Relaxed structures from a DFT study of an extra F atom in amorphous Ti37Al27C36

They can include metastable forms, forms that only their symmetry keeps from distorting, and reference structures, such as a clean host or a free molecule. Many lattices were held, and may come from another functional. Learned potentials proposed many of the starting structures, and made any amorphous part.

A cell of the glass with one added F atom (30 Al, 40 C, 1 F and 40 Ti atoms), relaxed in r2SCAN:
111
Lattice="11.2865 0.076 -0.1078 0.0751 11.1126 0.0638 -0.1044 0.0649 10.8659" pbc="T T T"
Ti 1.403 2.487 0.064
C 4.625 4.723 0.439
Ti 6.897 4.94 0.415
C 6.501 9.543 0.374
C 1.793 5.021 0.471
Ti 9.388 1.399 0.647
Ti 9.86 4.379 0.574
C 10.082 10.595 0.701
Ti 6.482 0.45 0.774
Al 3.5 6.412 0.813
Ti 10.637 8.529 0.996
Al 3.358 0.652 1.132
C 10.446 6.374 1.157
F 1.889 7.406 1.394
C 6.866 6.652 1.559
Al 3.064 3.774 1.665
Al 7.58 8.527 1.663
Ti 4.567 9.074 1.802
C 10.272 3.042 2.042
Ti 0.703 10.864 1.985
C 2.743 10.077 2.088
C 8.115 1.145 2.241
Ti 0.839 5.468 2.235
Al 8.665 6.064 2.198
Al 7.96 3.192 2.312
Ti 5.32 4.93 2.529
C 4.326 6.686 2.591
Ti 9.155 10.356 2.596
Al 0.91 2.615 2.803
C 11.096 9.225 2.903
Al 5.005 1.83 2.964
Ti 1.883 8.484 3.23
C 4.028 7.766 3.379
Ti 9.981 1.552 3.62
Ti 6.216 7.309 3.649
C 0.708 0.781 3.677
Al 10.668 7.502 3.834
Ti 10.076 4.359 3.88
Ti 2.707 0.062 4.007
C 8.996 6.313 4.084
C 1.279 6.555 4.063
Al 5.888 10.274 4.137
Ti 7.467 1.305 4.212
Al 3.191 3.059 4.435
C 8.603 3.059 4.482
Ti 3.518 6 4.503
C 5.762 5.522 4.635
C 9.037 10.794 4.59
Ti 11.198 10.133 4.768
Al 1.148 4.782 5.026
Ti 7.66 4.973 5.135
C 2.012 9.409 5.085
Ti 4.051 8.657 5.167
C 6.261 8.526 5.323
Al 0.787 1.729 5.395
Ti 8.379 8.829 5.369
C 4.5 10.562 5.68
C 2.692 1.531 5.781
Al 5.193 4.055 5.822
C 10.517 8.252 5.811
Ti 4.817 1.342 5.98
C 10.736 4.784 5.969
Al 9.69 6.449 5.989
Ti 1.4 7.616 5.995
Al 8.691 0.176 6.385
Ti 9.9 2.882 6.383
C 3.609 7.073 6.359
Ti 5.776 6.819 6.459
C 7.891 6.347 6.778
Ti 2.652 10.552 6.796
Al 7.194 2.636 6.874
Ti 6.105 9.782 6.984
Al 2.937 5.366 7.114
C 2.968 1.523 7.194
C 8.174 9.615 7.417
Al -0.055 0.404 7.482
Ti 10.138 9.154 7.744
Al 0.199 5.132 7.843
Al 1.46 2.767 8.026
Al 4.146 2.995 8.046
Al 7.607 7.767 8.193
Ti 8.26 4.929 8.263
C 1.647 6.435 8.4
Ti 3.714 7.701 8.429
C 5.674 8.262 8.372
Al 1.354 8.577 8.433
Al 9.06 1.302 8.616
Al 5.998 0.963 8.784
C 2.941 9.739 8.795
Al 5.429 5.159 8.857
Ti 2.838 0.738 9.244
Al 10.455 3.299 9.197
C 10.091 5.341 9.307
C 7.125 6.031 9.549
C 2.781 2.836 9.609
Ti 2.842 4.844 9.692
C 10.108 8.455 9.77
Ti 4.867 9.859 9.773
C 7.734 0.898 10.013
Al 7.39 2.876 10.014
C 0.253 8.703 10.041
Al 11.216 10.875 10.019
Ti 0.383 6.433 10.222
Ti 8.357 9.897 10.186
C 4.65 0.708 10.372
Ti 8.891 6.837 10.392
Ti 6.022 7.637 10.486
Ti 4.599 2.787 10.69
C 1.518 0.458 10.848
C 3.976 8.181 10.811
Ti 2.182 9.385 10.879

A cell of the glass after its guest was taken out (30 Al, 40 C and 40 Ti atoms), relaxed in r2SCAN:
110
Lattice="11.2865 0.076 -0.1078 0.0751 11.1126 0.0638 -0.1044 0.0649 10.8659" pbc="T T T"
Ti 1.387 2.39 0.05
Ti 6.866 4.939 0.418
C 6.484 9.525 0.374
C 4.621 4.684 0.518
C 1.884 5.274 0.491
Ti 9.85 4.377 0.593
Ti 9.388 1.381 0.661
C 10.098 10.576 0.717
Ti 6.483 0.43 0.786
Al 3.57 6.421 0.777
Ti 10.697 8.502 1.012
Al 3.383 0.592 1.124
C 10.43 6.357 1.186
Al 3.024 3.812 1.632
C 6.817 6.644 1.58
Al 7.548 8.526 1.684
Ti 4.538 8.994 1.776
C 10.203 3.006 2.042
Ti 0.72 10.851 1.984
C 2.732 10.029 2.072
Ti 0.892 5.617 2.216
Al 8.625 6.061 2.203
C 8.099 1.118 2.252
Al 7.938 3.175 2.307
Ti 5.309 4.909 2.565
C 4.212 6.703 2.587
Ti 9.166 10.333 2.601
Al 0.863 2.676 2.772
C 11.095 9.227 2.913
Al 4.998 1.822 2.956
Ti 1.903 8.447 3.205
C 4.038 7.762 3.439
Ti 9.971 1.546 3.623
C 0.724 0.803 3.651
Ti 6.198 7.313 3.665
Al 10.661 7.505 3.826
Ti 10.062 4.354 3.856
Ti 2.708 0.06 3.979
C 8.993 6.298 4.081
C 1.291 6.57 4.074
Al 5.874 10.268 4.125
Ti 7.464 1.294 4.221
Al 3.189 3.068 4.419
C 8.599 3.056 4.492
Ti 3.515 5.995 4.522
C 5.754 5.531 4.645
C 9.057 10.801 4.597
Ti 11.204 10.124 4.762
Al 1.134 4.777 5
Ti 7.66 4.963 5.145
C 2.011 9.403 5.059
Ti 4.044 8.66 5.186
C 6.264 8.529 5.325
Al 0.788 1.742 5.378
Ti 8.382 8.864 5.361
C 4.504 10.57 5.681
C 2.688 1.558 5.779
Al 5.187 4.062 5.83
C 10.511 8.256 5.808
Ti 4.809 1.354 5.969
C 10.729 4.786 5.965
Al 9.682 6.453 5.982
Ti 1.4 7.615 5.997
Al 8.713 0.186 6.392
Ti 9.903 2.887 6.385
C 3.604 7.069 6.364
Ti 5.787 6.826 6.466
C 7.891 6.335 6.789
Ti 2.657 10.572 6.767
Al 7.192 2.635 6.882
Ti 6.115 9.793 6.986
Al 2.927 5.363 7.12
C 2.971 1.532 7.193
C 8.184 9.619 7.412
Al -0.04 0.409 7.481
Ti 10.148 9.152 7.745
Al 0.185 5.126 7.848
Al 1.45 2.764 8.037
Al 4.143 3 8.056
Al 7.618 7.77 8.192
Ti 8.269 4.921 8.273
C 1.631 6.444 8.371
Ti 3.718 7.7 8.44
C 5.682 8.26 8.359
Al 1.363 8.611 8.406
Al 9.079 1.274 8.638
Al 6.011 0.964 8.787
Al 5.447 5.18 8.805
C 2.958 9.744 8.764
Ti 2.851 0.727 9.223
Al 10.448 3.296 9.216
C 10.098 5.341 9.323
C 2.771 2.839 9.632
C 7.131 6.029 9.559
Ti 2.872 4.853 9.697
C 10.133 8.432 9.784
Ti 4.864 9.86 9.764
C 7.736 0.883 10.027
Al 7.408 2.868 10.034
C 0.259 8.725 10.009
Al 11.21 10.889 10.022
Ti 0.417 6.48 10.206
Ti 8.378 9.879 10.226
C 4.66 0.707 10.362
Ti 8.908 6.829 10.393
Ti 6.034 7.642 10.471
Ti 4.589 2.771 10.707
C 1.538 0.425 10.84
C 3.96 8.162 10.764
Ti 2.162 9.372 10.869

A cell of the glass after its guest was taken out (30 Al, 40 C and 40 Ti atoms), relaxed in r2SCAN:
110
Lattice="11.2865 0.076 -0.1078 0.0751 11.1126 0.0638 -0.1044 0.0649 10.8659" pbc="T T T"
C 1.652 0.371 0.013
Ti 1.427 2.543 0.149
C 4.687 5.013 0.058
C 1.152 4.674 0.201
Ti 6.834 4.971 0.395
C 6.527 9.586 0.408
Al 3.468 6.595 0.515
Ti 9.405 1.424 0.656
Ti 10.333 4.492 0.669
C 10.103 10.622 0.704
Ti 6.5 0.49 0.786
Ti 10.707 8.565 0.986
Al 3.4 0.615 1.111
C 10.485 6.486 1.331
C 6.846 6.655 1.603
Al 7.618 8.517 1.651
Ti 4.614 9.141 1.857
Al 3.191 3.221 2.043
Ti 0.733 10.842 2.003
C 10.261 2.971 2.065
C 2.754 10.053 2.103
Ti 1.433 5.574 2.243
Al 8.619 5.959 2.2
C 8.109 1.157 2.251
Al 8.072 3.213 2.28
Ti 5.075 5.255 2.407
C 3.31 6.473 2.469
Ti 9.159 10.355 2.593
Al 0.848 2.695 2.901
C 11.102 9.222 2.899
Al 5.075 1.765 3.09
C 4.101 7.506 3.166
Ti 1.968 8.38 3.159
Ti 9.986 1.519 3.634
Al 10.655 7.408 3.598
C 0.729 0.761 3.687
Ti 6.355 7.283 3.677
Ti 10.102 4.377 3.862
C 8.931 6.363 4.076
C 1.213 6.528 4.129
Ti 2.797 11.128 4.058
Ti 7.48 1.326 4.221
Al 5.943 10.247 4.169
C 8.631 3.054 4.487
Al 3.2 3.035 4.62
C 5.725 5.497 4.559
Ti 3.5 5.962 4.563
C 9.053 10.767 4.593
Ti 11.205 10.072 4.754
Ti 4.079 8.603 5.05
C 2.041 9.363 5.024
Al 1.147 4.74 5.073
Ti 7.66 4.953 5.132
C 6.29 8.493 5.319
Al 0.795 1.678 5.418
Ti 8.413 8.789 5.365
C 4.52 10.496 5.688
C 2.703 1.476 5.807
Al 5.242 4.033 5.811
C 10.539 8.259 5.832
Al 9.705 6.458 5.945
Ti 4.848 1.296 6.038
C 10.713 4.778 5.976
Ti 1.399 7.6 5.959
Al 8.683 0.16 6.388
Ti 9.911 2.885 6.383
C 3.627 7.095 6.357
Ti 5.769 6.797 6.468
C 7.903 6.331 6.783
Ti 2.697 10.518 6.775
Al 7.219 2.62 6.88
Ti 6.105 9.74 6.983
C 2.955 1.498 7.224
Al 2.949 5.391 7.153
C 8.181 9.593 7.425
Al -0.055 0.384 7.486
Ti 10.131 9.151 7.752
Al 0.156 5.129 7.863
Al 1.413 2.736 8.062
Al 4.108 3.031 8.055
Al 7.612 7.745 8.208
Ti 8.25 4.952 8.289
C 1.602 6.471 8.333
Ti 3.717 7.759 8.401
C 5.68 8.268 8.398
Al 1.362 8.644 8.382
Al 9.071 1.314 8.619
Al 6.009 1.006 8.779
C 2.954 9.768 8.797
Al 5.352 5.236 8.96
Ti 2.825 0.758 9.257
Al 10.429 3.313 9.255
C 10.074 5.374 9.327
C 2.77 2.851 9.645
C 7.179 6.078 9.566
Ti 2.611 4.853 9.711
C 10.112 8.431 9.777
Ti 4.893 9.921 9.768
C 0.22 8.797 9.945
C 7.732 0.911 10.015
Al 7.385 2.889 10.016
Al 11.237 10.963 10.029
Ti 0.403 6.568 10.184
Ti 8.364 9.919 10.211
C 4.673 0.795 10.378
Ti 8.942 6.836 10.453
Ti 6.005 7.661 10.525
Ti 4.549 2.905 10.704
C 4.04 8.355 10.859
Ti 2.164 9.395 10.868

A cell of the glass with one added F atom (30 Al, 40 C, 1 F and 40 Ti atoms), relaxed in r2SCAN:
111
Lattice="11.2865 0.076 -0.1078 0.0751 11.1126 0.0638 -0.1044 0.0649 10.8659" pbc="T T T"
C 1.569 0.384 0.049
C 4.661 5.066 0.037
C 4.095 8.299 0.022
Ti 2.187 9.235 0.107
Ti 1.358 2.588 0.213
C 1.15 4.71 0.22
Ti 6.809 4.946 0.396
C 6.501 9.568 0.415
Ti 9.351 1.373 0.591
Al 3.296 6.648 0.551
Ti 6.449 0.501 0.728
Ti 10.363 4.488 0.686
C 10.035 10.573 0.702
Ti 10.706 8.548 1.025
Al 3.344 0.604 1.089
C 1.339 7.507 1.085
C 6.9 6.612 1.611
Al 7.618 8.48 1.627
C 10.42 2.841 1.917
Ti 4.599 9.181 1.882
Ti 0.666 10.882 2.014
Al 3.274 3.148 2.065
C 2.709 10.078 2.123
C 8.078 1.191 2.205
Ti 1.375 5.707 2.198
Al 8.831 6.134 2.166
Al 8.334 3.23 2.292
F 6.632 3.865 2.252
Ti 5.113 5.345 2.36
C 3.312 6.354 2.515
Ti 9.104 10.365 2.638
C 10.994 9.231 2.947
Al 0.917 2.782 2.964
Ti 1.882 8.345 3.025
Al 5.016 1.421 3.086
C 4.106 7.461 3.107
Ti 10.058 1.545 3.575
C 0.735 0.754 3.703
Ti 6.364 7.266 3.661
Ti 10.148 4.477 3.849
Al 10.647 7.546 3.929
C 8.933 6.446 4.139
Ti 2.765 11.068 4.071
Ti 7.508 1.366 4.189
C 1.176 6.53 4.153
Al 6.016 10.19 4.22
C 8.677 3.118 4.387
Al 3.244 2.991 4.616
C 5.74 5.488 4.573
Ti 3.532 5.922 4.554
C 9.052 10.936 4.599
Ti 11.173 10.126 4.801
Ti 4.051 8.582 5.007
C 2.016 9.353 5.036
Al 1.193 4.725 5.073
Ti 7.682 4.993 5.143
C 6.218 8.442 5.345
Al 0.808 1.678 5.426
Ti 8.271 8.415 5.527
C 4.505 10.462 5.673
C 2.706 1.454 5.814
Al 5.269 4.007 5.806
Ti 1.466 7.582 5.946
C 10.542 8.225 5.939
Ti 4.863 1.256 6.027
C 10.777 4.733 6.001
Al 9.772 6.385 6.064
Ti 9.885 2.897 6.335
C 3.604 7.082 6.339
Ti 5.716 6.765 6.474
Al 8.547 11.203 6.459
C 7.921 6.436 6.761
Ti 2.687 10.504 6.783
Al 7.203 2.649 6.934
Ti 6.025 9.685 7.011
C 2.946 1.472 7.231
Al 2.957 5.375 7.151
Al 11.201 0.455 7.339
C 8.094 9.557 7.49
Ti 10.069 9.153 7.748
Al 0.187 5.101 7.918
Al 4.076 2.993 8.043
Al 1.365 2.719 8.091
Ti 8.214 4.976 8.265
C 1.609 6.499 8.337
Al 7.53 7.747 8.266
Al 1.319 8.667 8.35
Ti 3.643 7.732 8.421
C 5.606 8.222 8.431
Al 9.074 1.26 8.594
Al 5.957 0.95 8.74
C 2.921 9.743 8.808
Al 5.338 5.171 8.935
Ti 2.74 0.735 9.276
Al 10.341 3.327 9.255
C 10.033 5.391 9.32
C 7.126 6.059 9.539
C 2.715 2.83 9.663
Ti 2.611 4.821 9.698
C 10.088 8.293 9.831
C 0.036 8.896 9.763
Ti 4.835 9.887 9.773
Al 7.319 2.872 9.906
C 7.688 0.884 9.964
Al 11.188 10.993 10.017
Ti 0.466 6.641 10.177
Ti 8.305 9.893 10.201
C 4.606 0.769 10.346
Ti 8.835 6.847 10.415
Ti 5.912 7.592 10.557
Ti 4.508 2.887 10.655

A cell of the glass with one added F atom (30 Al, 40 C, 1 F and 40 Ti atoms), relaxed in r2SCAN:
111
Lattice="11.2865 0.076 -0.1078 0.0751 11.1126 0.0638 -0.1044 0.0649 10.8659" pbc="T T T"
C 1.581 0.396 0.034
C 4.738 5.041 -0.015
C 4.109 8.321 0.048
Ti 2.186 9.241 0.115
Ti 1.364 2.583 0.161
C 1.176 4.699 0.221
Ti 6.829 4.95 0.366
C 6.567 9.572 0.539
Ti 9.343 1.419 0.6
Al 3.466 6.624 0.64
Ti 10.413 4.494 0.677
C 10.038 10.591 0.692
Ti 6.465 0.493 0.776
Ti 10.723 8.569 0.999
Al 3.334 0.644 1.111
C 1.444 7.474 1.155
Al 7.761 8.276 1.457
C 6.803 6.538 1.692
C 10.332 2.907 1.932
Ti 4.528 9.261 1.902
Al 3.171 3.153 2.035
Ti 0.633 10.922 1.991
C 2.669 10.142 2.134
C 8.069 1.179 2.205
Ti 1.46 5.705 2.171
Al 8.715 5.954 2.174
Al 8.04 3.241 2.276
Ti 5.265 4.822 2.527
C 3.855 6.33 2.551
Ti 9.09 10.389 2.588
Al 0.874 2.761 2.921
C 10.945 9.216 2.946
Al 5.037 1.693 3.066
Ti 1.799 8.456 3.063
C 3.934 7.64 3.172
F 7.832 8.743 3.247
Ti 9.999 1.586 3.528
Ti 6.016 7.276 3.542
C 0.69 0.785 3.695
Ti 10.178 4.398 3.835
Al 10.701 7.464 3.904
C 9.09 6.268 4.11
C 1.288 6.553 4.113
Ti 2.718 11.151 4.079
Ti 7.488 1.356 4.213
Al 5.808 10.374 4.277
C 8.672 3.095 4.409
C 5.716 5.497 4.549
Al 3.198 3.035 4.605
Ti 3.513 5.962 4.558
C 9.101 11.023 4.568
Ti 11.118 10.153 4.763
Al 1.214 4.766 5.041
Ti 7.659 4.949 5.032
Ti 3.991 8.632 5.041
C 1.966 9.411 5.054
C 6.151 8.447 5.315
Al 0.731 1.722 5.411
Ti 8.211 8.215 5.505
C 2.628 1.517 5.831
Al 5.22 4.035 5.824
C 4.44 10.507 5.768
C 10.529 8.149 5.897
C 10.875 4.657 6.019
Al 9.803 6.274 6.044
Ti 1.437 7.617 5.972
Ti 4.791 1.301 6.074
Ti 9.793 2.925 6.355
Ti 5.697 6.733 6.422
C 3.588 7.12 6.352
Al 8.595 11.128 6.43
C 7.913 6.411 6.687
Ti 2.624 10.54 6.804
Al 7.135 2.634 6.912
Ti 6.042 9.666 7
Al 2.975 5.397 7.155
Al 11.139 0.46 7.323
C 2.888 1.519 7.25
C 8.117 9.463 7.383
Ti 10.091 9.088 7.702
Al 0.247 5.107 7.933
Al 1.38 2.72 8.15
Al 4.074 3.006 8.073
Ti 8.232 4.951 8.21
Al 7.537 7.71 8.246
C 1.648 6.512 8.363
Ti 3.671 7.765 8.405
Al 1.35 8.683 8.374
C 5.638 8.244 8.463
Al 9.035 1.26 8.576
Al 5.934 0.972 8.769
C 2.955 9.765 8.822
Al 5.393 5.19 8.889
Al 10.325 3.317 9.241
Ti 2.795 0.744 9.299
C 10.086 5.385 9.281
C 7.181 6.07 9.532
C 2.768 2.845 9.687
Ti 2.664 4.842 9.723
C 10.136 8.307 9.804
C 0.095 8.905 9.803
Ti 4.884 9.879 9.82
Al 7.33 2.877 9.912
C 7.673 0.891 9.964
Al 11.195 11.016 10
Ti 0.533 6.651 10.209
Ti 8.348 9.913 10.254
C 4.628 0.76 10.4
Ti 8.936 6.807 10.365
Ti 5.916 7.564 10.556
Ti 4.539 2.897 10.72

A cell of the glass after its guest was taken out (30 Al, 40 C and 40 Ti atoms), relaxed in r2SCAN:
110
Lattice="11.2865 0.076 -0.1078 0.0751 11.1126 0.0638 -0.1044 0.0649 10.8659" pbc="T T T"
C 1.583 0.386 0.036
C 4.711 5.011 -0.005
C 4.113 8.291 0.018
Ti 2.186 9.23 0.111
Ti 1.378 2.576 0.174
C 1.158 4.698 0.228
Ti 6.811 4.967 0.363
C 6.53 9.558 0.4
Ti 9.337 1.403 0.63
Al 3.454 6.604 0.618
Ti 6.457 0.472 0.747
Ti 10.371 4.502 0.705
C 10.036 10.587 0.709
Ti 10.724 8.575 1.007
Al 3.358 0.604 1.099
C 1.414 7.484 1.142
Al 7.612 8.427 1.625
C 6.746 6.576 1.683
Ti 4.562 9.161 1.887
C 10.281 2.927 1.983
Ti 0.656 10.907 1.996
Al 3.185 3.102 2.055
C 2.701 10.105 2.125
C 8.057 1.168 2.226
Ti 1.45 5.713 2.176
Al 8.669 6.035 2.173
Al 8.045 3.243 2.282
Ti 5.275 4.878 2.513
C 3.635 6.207 2.516
Ti 9.076 10.349 2.623
Al 0.843 2.778 2.922
C 10.98 9.229 2.946
Al 5.07 1.667 3.056
C 3.987 7.524 3.126
Ti 1.812 8.434 3.057
Ti 9.987 1.565 3.57
Ti 6.212 7.283 3.621
C 0.693 0.782 3.691
Ti 10.136 4.433 3.842
Al 10.66 7.505 3.902
C 8.993 6.358 4.116
C 1.244 6.553 4.116
Ti 2.747 11.127 4.062
Ti 7.486 1.353 4.224
Al 5.957 10.235 4.19
C 8.669 3.088 4.44
Ti 3.52 5.947 4.541
Al 3.219 3.031 4.617
C 5.725 5.489 4.561
C 9.046 10.921 4.592
Ti 11.126 10.132 4.787
Al 1.187 4.757 5.046
Ti 4.028 8.6 4.987
C 1.995 9.393 5.037
Ti 7.662 4.958 5.081
C 6.214 8.46 5.313
Al 0.768 1.701 5.412
Ti 8.27 8.397 5.502
C 4.49 10.488 5.673
C 2.67 1.489 5.814
Al 5.239 4.038 5.847
C 10.538 8.196 5.905
Ti 4.831 1.28 6.037
C 10.809 4.725 6.005
Al 9.765 6.352 6.044
Ti 1.453 7.612 5.952
C 3.599 7.113 6.336
Ti 9.87 2.92 6.377
Ti 5.723 6.76 6.441
Al 8.621 11.18 6.466
C 7.912 6.425 6.728
Ti 2.676 10.516 6.779
Al 7.186 2.636 6.907
Ti 6.043 9.694 6.988
Al 2.965 5.391 7.147
C 2.923 1.49 7.231
Al 11.181 0.454 7.339
C 8.116 9.531 7.458
Ti 10.093 9.118 7.739
Al 0.211 5.123 7.92
Al 1.37 2.72 8.109
Al 4.067 2.995 8.067
Ti 8.227 4.973 8.232
Al 7.546 7.739 8.242
C 1.64 6.504 8.358
Ti 3.665 7.752 8.394
C 5.629 8.234 8.423
Al 1.342 8.676 8.361
Al 9.071 1.272 8.607
Al 5.962 0.974 8.756
C 2.945 9.752 8.802
Al 5.367 5.191 8.896
Ti 2.765 0.738 9.279
Al 10.337 3.343 9.271
C 10.067 5.404 9.302
C 7.162 6.072 9.541
C 2.739 2.836 9.669
Ti 2.643 4.833 9.716
C 10.127 8.311 9.82
C 0.092 8.897 9.8
Ti 4.856 9.892 9.778
Al 7.343 2.882 9.939
C 7.689 0.897 9.978
Al 11.189 11.002 10.022
Ti 0.514 6.643 10.211
Ti 8.335 9.902 10.214
C 4.627 0.762 10.372
Ti 8.906 6.835 10.381
Ti 5.943 7.616 10.527
Ti 4.529 2.891 10.713

A cell of the glass with one added F atom (30 Al, 40 C, 1 F and 40 Ti atoms), relaxed in r2SCAN:
111
Lattice="11.2865 0.076 -0.1078 0.0751 11.1126 0.0638 -0.1044 0.0649 10.8659" pbc="T T T"
Ti 1.287 2.378 0.005
Ti 2.224 9.203 0.125
C 1.265 4.634 0.396
C 4.399 4.792 0.411
C 6.525 9.542 0.438
Ti 6.777 4.899 0.464
Ti 6.485 0.482 0.734
Ti 9.361 1.388 0.655
Ti 10.284 4.386 0.723
C 10.067 10.559 0.696
Al 3.409 6.573 0.858
Ti 10.743 8.534 1.038
Al 3.302 0.622 1.073
C 1.48 7.442 1.164
Al 2.862 3.816 1.593
C 6.866 6.583 1.61
Al 7.605 8.445 1.685
Ti 4.595 9.045 1.817
Ti 0.643 10.884 1.973
C 10.141 2.938 2.122
C 2.742 10.1 2.108
C 8.02 1.145 2.226
Ti 0.988 5.805 2.219
Al 8.751 6.017 2.224
Al 7.978 3.219 2.317
Ti 5.189 4.926 2.552
C 4.328 6.808 2.614
Ti 9.094 10.343 2.588
Al 4.852 1.919 2.837
Al 0.799 2.593 2.752
C 11.009 9.225 2.962
Ti 1.855 8.481 3.103
C 4.091 7.846 3.484
Ti 9.845 1.501 3.648
C 0.587 0.759 3.674
Ti 6.264 7.227 3.698
Ti 2.618 0.15 3.929
Ti 10.088 4.325 3.879
Al 10.665 7.505 3.936
Al 6.65 9.889 3.973
C 5.31 0.343 4.121
C 1.322 6.615 4.13
Ti 7.233 1.321 4.171
C 8.941 6.352 4.171
Al 3.061 3.073 4.345
C 8.539 3.065 4.517
C 8.578 10.663 4.546
Ti 3.55 6.109 4.552
C 5.695 5.51 4.674
Ti 11.197 10.125 4.787
Al 1.202 4.806 5.031
C 2.055 9.496 5.058
Ti 7.616 4.934 5.151
Ti 4.154 8.829 5.184
Al 0.733 1.768 5.353
C 6.268 8.531 5.412
Ti 8.361 8.337 5.585
C 2.667 1.347 5.743
Al 5.086 3.981 5.729
Ti 4.754 1.29 5.889
C 10.57 8.172 5.914
C 10.848 4.685 6.007
Ti 1.485 7.678 5.989
Al 9.785 6.295 6.072
Ti 9.775 2.878 6.371
C 3.634 7.218 6.372
Al 8.728 11.159 6.397
Ti 5.743 6.791 6.528
F 4.412 10.377 6.585
C 7.948 6.393 6.808
Ti 2.314 10.526 6.849
Al 7.054 2.622 6.889
C 2.841 1.513 7.162
Al 3.011 5.451 7.155
Ti 6.25 9.678 7.172
Al 11.09 0.543 7.261
C 8.24 9.553 7.576
Ti 10.239 9.167 7.743
Al 0.232 5.087 7.931
Al 1.365 2.711 8.045
Al 4.043 2.965 8.003
Ti 8.226 4.916 8.289
Al 7.655 7.701 8.32
C 1.676 6.47 8.434
Al 1.387 8.558 8.443
C 5.711 8.233 8.465
Al 8.967 1.259 8.578
Ti 3.714 7.696 8.57
Al 5.955 0.952 8.782
C 2.94 9.708 8.835
Al 5.351 5.127 8.903
Ti 2.809 0.682 9.241
Al 10.322 3.285 9.236
C 10.075 5.352 9.341
C 2.725 2.765 9.601
C 7.09 5.966 9.605
Ti 2.646 4.761 9.725
C 0.067 8.805 9.816
Ti 4.867 9.863 9.818
C 10.091 8.233 9.866
C 7.685 0.869 10.012
Al 7.345 2.859 10.018
Al 11.175 10.933 9.973
Ti 0.458 6.577 10.206
Ti 8.362 9.853 10.21
C 4.619 0.714 10.355
Ti 8.85 6.769 10.483
Ti 6.025 7.619 10.545
Ti 4.503 2.795 10.697
C 1.485 0.374 10.837
C 4.021 8.216 10.82

A cell of the glass after its guest was taken out (30 Al, 40 C and 40 Ti atoms), relaxed in r2SCAN:
110
Lattice="11.2865 0.076 -0.1078 0.0751 11.1126 0.0638 -0.1044 0.0649 10.8659" pbc="T T T"
Ti 1.276 2.395 0.001
Ti 2.229 9.208 0.125
C 4.415 4.825 0.338
C 1.246 4.632 0.382
C 6.521 9.558 0.445
Ti 6.793 4.901 0.469
Ti 9.358 1.385 0.65
Ti 6.479 0.505 0.718
Ti 10.277 4.388 0.727
C 10.059 10.562 0.713
Al 3.421 6.587 0.857
Ti 10.738 8.539 1.05
Al 3.293 0.637 1.066
C 1.488 7.439 1.168
Al 2.863 3.827 1.582
C 6.864 6.591 1.611
Al 7.606 8.449 1.684
Ti 4.601 9.081 1.845
Ti 0.656 10.889 1.985
C 10.136 2.931 2.13
C 2.742 10.107 2.101
C 8.012 1.146 2.222
Ti 1.005 5.799 2.221
Al 8.756 6.028 2.224
Al 7.988 3.215 2.314
Ti 5.188 4.933 2.549
C 4.343 6.797 2.628
Ti 9.095 10.344 2.599
Al 4.837 1.923 2.831
Al 0.797 2.61 2.767
C 11.014 9.233 2.975
Ti 1.864 8.478 3.102
C 4.095 7.851 3.478
C 0.608 0.764 3.677
Ti 9.85 1.502 3.658
Ti 6.277 7.222 3.702
Ti 10.072 4.324 3.893
Al 10.667 7.509 3.943
Ti 2.668 0.13 3.954
Al 6.638 9.882 3.993
C 5.262 0.296 4.089
C 1.325 6.609 4.128
Ti 7.221 1.313 4.151
C 8.934 6.363 4.172
Al 3.065 3.052 4.364
C 8.543 10.665 4.55
C 8.537 3.04 4.562
Ti 3.558 6.089 4.55
C 5.7 5.501 4.687
Ti 11.244 10.125 4.798
Al 1.193 4.795 5.024
C 2.067 9.478 5.062
Ti 7.625 4.944 5.164
Ti 4.156 8.857 5.175
Al 0.777 1.75 5.362
C 6.246 8.539 5.431
Ti 8.337 8.36 5.594
C 2.721 1.327 5.747
Al 5.14 3.909 5.695
Ti 4.778 1.14 5.924
C 10.57 8.184 5.924
C 10.835 4.713 6.005
Ti 1.493 7.676 5.98
Al 9.777 6.32 6.078
Ti 9.875 2.864 6.403
C 3.629 7.19 6.363
Al 8.746 11.167 6.394
Ti 5.725 6.788 6.525
Al 7.146 2.6 6.833
C 7.937 6.403 6.816
Ti 2.484 10.49 6.865
C 2.882 1.468 7.165
Al 3.003 5.435 7.151
Ti 6.177 9.721 7.156
Al 11.164 0.472 7.278
C 8.194 9.568 7.559
Ti 10.189 9.15 7.766
Al 0.213 5.091 7.933
Al 1.349 2.697 8.01
Al 4.032 2.976 7.987
Ti 8.203 4.932 8.297
Al 7.615 7.725 8.311
C 1.665 6.467 8.43
Al 1.365 8.564 8.433
Ti 3.71 7.737 8.482
C 5.686 8.242 8.46
Al 9.018 1.208 8.587
Al 5.929 0.965 8.749
C 2.925 9.712 8.843
Al 5.313 5.129 8.969
Ti 2.801 0.695 9.236
Al 10.292 3.294 9.243
C 10.052 5.371 9.338
C 2.693 2.771 9.586
C 7.068 5.982 9.608
Ti 2.616 4.769 9.713
C 0.069 8.804 9.827
Ti 4.856 9.879 9.808
C 10.084 8.25 9.879
C 7.682 0.874 9.992
Al 7.345 2.858 9.987
Al 11.167 10.925 9.997
Ti 0.448 6.582 10.209
Ti 8.331 9.858 10.204
C 4.61 0.729 10.353
Ti 8.835 6.782 10.478
Ti 6.005 7.634 10.55
Ti 4.495 2.808 10.669
C 1.476 0.382 10.841
C 4.024 8.243 10.843
